Relaxed crystal structures

NaCuFe2S4 (P21), relaxed in r2SCAN:
{"group": "P2_1", "cell": {"a": 7.798, "b": 6.231, "c": 6.626, "beta": 91.05}, "sites": [["Fe", "2a", 0.1238, -0.0029, 0.0857], ["Fe", "2a", 0.3678, 0, 0.5719], ["Na", "2a", 0.6532, 0.998, 0.1048], ["Cu", "2a", 0.8884, -0.0043, 0.5794], ["S", "2a", 0.0805, 0.349, 0.1057], ["S", "2a", 0.3779, 0.3542, 0.5127], ["S", "2a", 0.6448, 0.4417, 0.0974], ["S", "2a", 0.8731, 0.3642, 0.5918]]}

NaCuFe2O4 (P21), relaxed in r2SCAN:
{"group": "P2_1", "cell": {"a": 6.744, "b": 5.261, "c": 5.56, "beta": 90.04}, "sites": [["Fe", "2a", 0.1194, 0, 0.0818], ["Fe", "2a", 0.3686, 0.0058, 0.5742], ["Na", "2a", 0.6365, 0.9975, 0.0783], ["Cu", "2a", 0.8914, 0.9636, 0.5463], ["O", "2a", 0.0846, 0.3501, 0.0927], ["O", "2a", 0.3897, 0.359, 0.5265], ["O", "2a", 0.6554, 0.4395, 0.1012], ["O", "2a", 0.8496, 0.3698, 0.6015]]}

NaCuCoS2 (P3m1), relaxed in r2SCAN:
{"group": "P3m1", "cell": {"a": 3.846, "c": 6.714}, "sites": [["Na", "1a", 0, 0, 0], ["Co", "1b", "1/3", "2/3", 0.6087], ["S", "1b", "1/3", "2/3", 0.2658], ["Cu", "1c", "2/3", "1/3", 0.3518], ["S", "1c", "2/3", "1/3", 0.7177]]}

NaMn2CuP2 (I4mm), relaxed in r2SCAN:
{"group": "I4mm", "cell": {"a": 4.131, "c": 13.747}, "sites": [["Cu", "2a", 0, 0, 0], ["P", "2a", 0, 0, 0.1575], ["P", "2a", 0, 0, 0.8438], ["Mn", "4b", 0, 0.5, 0.2537], ["Na", "2a", 0, 0, 0.5546]]}

NaCuFe2Se4 (P21), relaxed in r2SCAN:
{"group": "P2_1", "cell": {"a": 8.187, "b": 6.577, "c": 6.976, "beta": 91.02}, "sites": [["Fe", "2a", 0.1241, 0.997, 0.085], ["Fe", "2a", 0.3678, -0.0011, 0.5727], ["Na", "2a", 0.6551, 1.0029, 0.1094], ["Cu", "2a", 0.8891, 0.9969, 0.5783], ["Se", "2a", 0.0844, 0.3512, 0.1054], ["Se", "2a", 0.3768, 0.3539, 0.5143], ["Se", "2a", 0.6404, 0.4391, 0.0948], ["Se", "2a", 0.874, 0.3637, 0.5915]]}
